Relaxed crystal structures

Rb32AcTi7O31F (P1), relaxed in r2SCANh:
{"group": "P1", "cell": {"a": 13.435, "b": 13.488, "c": 9.942, "alpha": 72.48, "beta": 79.14, "gamma": 66.57}, "sites": [["Ac", "1a", 0.151, 0.3191, 0.7223], ["Ti", "1a", 0.6395, 0.3311, 0.7476], ["Ti", "1a", 0.1324, 0.8301, 0.7479], ["Ti", "1a", 0.6354, 0.8262, 0.7477], ["Ti", "1a", 0.3665, 0.1725, 0.2613], ["Ti", "1a", 0.8662, 0.1638, 0.2588], ["Ti", "1a", 0.3626, 0.6727, 0.2455], ["Ti", "1a", 0.8648, 0.6727, 0.2519], ["Rb", "1a", 0.1145, 0.2289, 0.1238], ["Rb", "1a", 0.6104, 0.2335, 0.1238], ["Rb", "1a", 0.1041, 0.7375, 0.1192], ["Rb", "1a", 0.6117, 0.7322, 0.1212], ["Rb", "1a", 0.4017, 0.2646, 0.89], ["Rb", "1a", 0.8836, 0.2687, 0.8945], ["Rb", "1a", 0.3886, 0.7715, 0.8747], ["Rb", "1a", 0.8892, 0.7671, 0.8755], ["Rb", "1a", 0.1177, 0.122, 0.5288], ["Rb", "1a", 0.6215, 0.1376, 0.5348], ["Rb", "1a", 0.1292, 0.6379, 0.5251], ["Rb", "1a", 0.6171, 0.6291, 0.5328], ["Rb", "1a", 0.392, 0.3799, 0.4571], ["Rb", "1a", 0.8518, 0.3609, 0.4534], ["Rb", "1a", 0.3774, 0.864, 0.4641], ["Rb", "1a", 0.8795, 0.8652, 0.467], ["Rb", "1a", 0.1264, 0.4665, 0.3124], ["Rb", "1a", 0.616, 0.4652, 0.3254], ["Rb", "1a", 0.1231, 0.9506, 0.3402], ["Rb", "1a", 0.6269, 0.9539, 0.3493], ["Rb", "1a", 0.382, 0.0329, 0.6614], ["Rb", "1a", 0.8721, 0.039, 0.6656], ["Rb", "1a", 0.3789, 0.5495, 0.6668], ["Rb", "1a", 0.8657, 0.5493, 0.6493], ["Rb", "1a", 0.1439, 0.9959, 0.9502], ["Rb", "1a", 0.6371, 0.0042, 0.9418], ["Rb", "1a", 0.1351, 0.5115, 0.9303], ["Rb", "1a", 0.638, 0.5112, 0.9347], ["Rb", "1a", 0.3595, 0.4974, 0.0528], ["Rb", "1a", 0.8604, 0.4958, 0.0605], ["Rb", "1a", 0.37, 0.9888, 0.072], ["Rb", "1a", 0.8596, 0.9944, 0.0603], ["O", "1a", 0.014, 0.4026, 0.8681], ["O", "1a", 0.5308, 0.3962, 0.8702], ["O", "1a", 0.0246, 0.8981, 0.869], ["O", "1a", 0.5311, 0.8895, 0.8744], ["F", "1a", 0.0374, 0.3418, 0.5304], ["O", "1a", 0.579, 0.3404, 0.5928], ["O", "1a", 0.0631, 0.8326, 0.6045], ["O", "1a", 0.5631, 0.8264, 0.6083], ["O", "1a", 0.243, 0.1524, 0.8673], ["O", "1a", 0.7151, 0.1864, 0.8408], ["O", "1a", 0.2122, 0.6893, 0.8455], ["O", "1a", 0.7196, 0.6856, 0.8403], ["O", "1a", 0.2499, 0.4289, 0.6876], ["O", "1a", 0.728, 0.4124, 0.7003], ["O", "1a", 0.2219, 0.9104, 0.6863], ["O", "1a", 0.7192, 0.9129, 0.6844], ["O", "1a", 0.4785, 0.1042, 0.1442], ["O", "1a", 0.9724, 0.1012, 0.1321], ["O", "1a", 0.4702, 0.6093, 0.1203], ["O", "1a", 0.9694, 0.6091, 0.1243], ["O", "1a", 0.4285, 0.1755, 0.4082], ["O", "1a", 0.9373, 0.1503, 0.4059], ["O", "1a", 0.4327, 0.6637, 0.392], ["O", "1a", 0.9395, 0.6674, 0.3915], ["O", "1a", 0.287, 0.3127, 0.1601], ["O", "1a", 0.7873, 0.31, 0.1749], ["O", "1a", 0.281, 0.816, 0.1595], ["O", "1a", 0.7827, 0.8153, 0.1607], ["O", "1a", 0.2799, 0.0885, 0.3192], ["O", "1a", 0.7759, 0.0843, 0.3101], ["O", "1a", 0.2753, 0.5901, 0.2957], ["O", "1a", 0.7765, 0.5907, 0.3139]]}
